Relaxed surfaces of Yb3Sn5 (Cmcm)

Miller indices refer to the conventional cell with roughly a = 10.2 Å, b = 8.2 Å, c = 10.4 Å. A slab's termination, or an adsorbate's site, needn't be the most stable one. Unless it was free, the lattice is the bulk crystal's, which may come from another functional.

A (111) slab (20 Sn and 12 Yb atoms), relaxed in r2SCAN:
32
Lattice="6.4972 0 0 1.409 12.0608 0 0 0 24.6889" pbc="T T F"
Yb 4.453 3.397 7.944
Sn 1.244 3.095 8.069
Sn 6 0.54 8.213
Sn 2.65 9.167 8.163
Yb 0.952 6.346 8.321
Sn 4.177 6.476 8.618
Sn 5.731 9.105 8.648
Yb 2.736 0.002 8.716
Sn 6.142 4.33 10.531
Sn 0.999 1.639 10.836
Sn 4.502 1.681 10.76
Sn 2.405 7.597 10.877
Yb 7.487 10.701 10.858
Sn 4.175 9.976 11.091
Yb 2.827 4.416 11.202
Yb 5.828 7.153 11.625
Yb 2.94 0.291 13.064
Yb 5.94 3.029 13.487
Sn 6.001 9.529 13.598
Yb 2.689 8.804 13.831
Sn 7.772 11.908 13.812
Sn 1.271 5.805 13.853
Sn 4.266 5.764 13.929
Sn 2.625 3.114 14.158
Yb 6.031 7.443 15.973
Sn 4.445 10.4 16.04
Sn 4.59 0.968 16.071
Yb 1.318 1.098 16.368
Sn 2.767 6.904 16.476
Sn 7.527 10.339 16.526
Sn 1.026 4.349 16.62
Yb 4.315 4.048 16.745

A (001) slab (10 Sn and 6 Yb atoms), relaxed in r2SCAN with the first 8 atoms held:
16
Lattice="6.4972 0 0 -1.409 6.3426 0 0 0 23.3878" pbc="T T F"
Sn 4.103 5.115 9.731
Yb 4.173 1.864 10.185
Yb 0.915 4.478 10.185
Sn 0.985 1.228 10.639
Sn 2.811 0.032 12.749
Sn -0.579 2.751 12.749
Sn 2.457 3.063 12.749
Yb 4.448 5.545 12.749
Sn 2.704 3.37 7.411
Yb 0.64 0.798 7.568
Sn 5.663 3.737 7.6
Sn 2.419 6.339 7.6
Sn 0.824 1.027 15.207
Yb 4.1 1.768 15.183
Yb 0.837 4.386 15.183
Sn 4.064 5.066 15.834

A (112) slab (30 Sn and 18 Yb atoms), relaxed in r2SCAN:
48
Lattice="6.4972 0 0 2.8181 16.314 0 0 0 27.7337" pbc="T T F"
Sn 2.699 2.499 7.694
Sn 6.346 2.189 7.904
Sn 1.146 4.806 8.35
Yb 4.43 4.838 9.134
Sn 8.807 13.777 9.09
Yb 4.411 0.311 9.446
Yb 5.495 13.132 9.46
Sn 3.85 7.986 9.711
Sn 4.057 16.199 9.721
Yb 7.22 7.341 10.153
Sn 5.635 10.114 10.545
Yb 2.419 10.894 10.699
Yb 1.033 2.915 11.02
Sn 4.216 2.679 11.489
Sn 2.78 5.595 11.819
Sn 7.317 13.99 11.788
Sn 3.732 13.802 11.943
Sn 5.766 5.316 12.161
Sn 6.083 0.286 12.42
Yb 2.778 0.053 12.931
Sn 7.31 8.901 12.912
Yb 4.042 8.269 13.103
Yb 5.709 11.767 13.294
Sn 2.632 11.247 13.825
Sn 2.456 3.173 13.909
Yb 5.876 2.653 14.439
Yb 7.543 6.151 14.63
Sn 4.275 5.519 14.822
Yb 8.807 14.367 14.803
Sn 5.502 14.134 15.313
Sn 5.819 9.104 15.573
Sn 1.356 0.618 15.79
Sn 4.268 0.43 15.946
Sn 2.308 8.825 15.915
Sn 7.369 11.741 16.245
Yb 4.055 11.505 16.714
Yb 2.669 3.526 17.035
Sn 5.951 4.306 17.188
Yb 4.365 7.079 17.581
Sn 1.238 6.434 18.023
Sn 3.85 14.535 18.013
Yb 6.091 1.288 18.273
Yb 7.174 14.109 18.288
Sn 2.778 0.643 18.643
Yb 7.156 9.582 18.599
Sn 3.943 9.614 19.384
Sn 5.239 12.231 19.83
Sn 2.389 11.921 20.039

A (110) slab (20 Sn and 12 Yb atoms), relaxed in r2SCAN:
32
Lattice="6.4972 0 0 0 10.2584 0 0 0 28.1423" pbc="T T F"
Sn 0.217 7.694 8.052
Sn 5.365 2.565 8.235
Yb 0.814 0.246 9.207
Yb 0.814 4.883 9.207
Sn 4.002 0.476 9.613
Sn 4.002 4.654 9.613
Yb 4.264 7.694 10.041
Sn 1.199 7.694 10.807
Sn 2.308 2.565 10.961
Yb 5.677 2.565 11.723
Sn 5.918 5.579 12.15
Sn 5.918 9.809 12.15
Yb 2.642 5.255 12.75
Yb 2.642 10.132 12.75
Sn 4.446 7.694 13.607
Sn 1.388 2.565 14.017
Sn 0.882 7.694 14.126
Sn 4.321 2.565 14.536
Yb 6.125 0.126 15.393
Yb 6.125 5.003 15.393
Sn 2.849 0.45 15.992
Sn 2.849 4.679 15.992
Yb 3.09 7.694 16.42
Sn 6.46 7.694 17.181
Sn 1.071 2.565 17.335
Yb 4.503 2.565 18.101
Sn 4.766 5.605 18.53
Sn 4.766 9.783 18.53
Yb 1.456 5.375 18.936
Yb 1.456 10.012 18.936
Sn 3.402 7.694 19.907
Sn 2.053 2.565 20.091
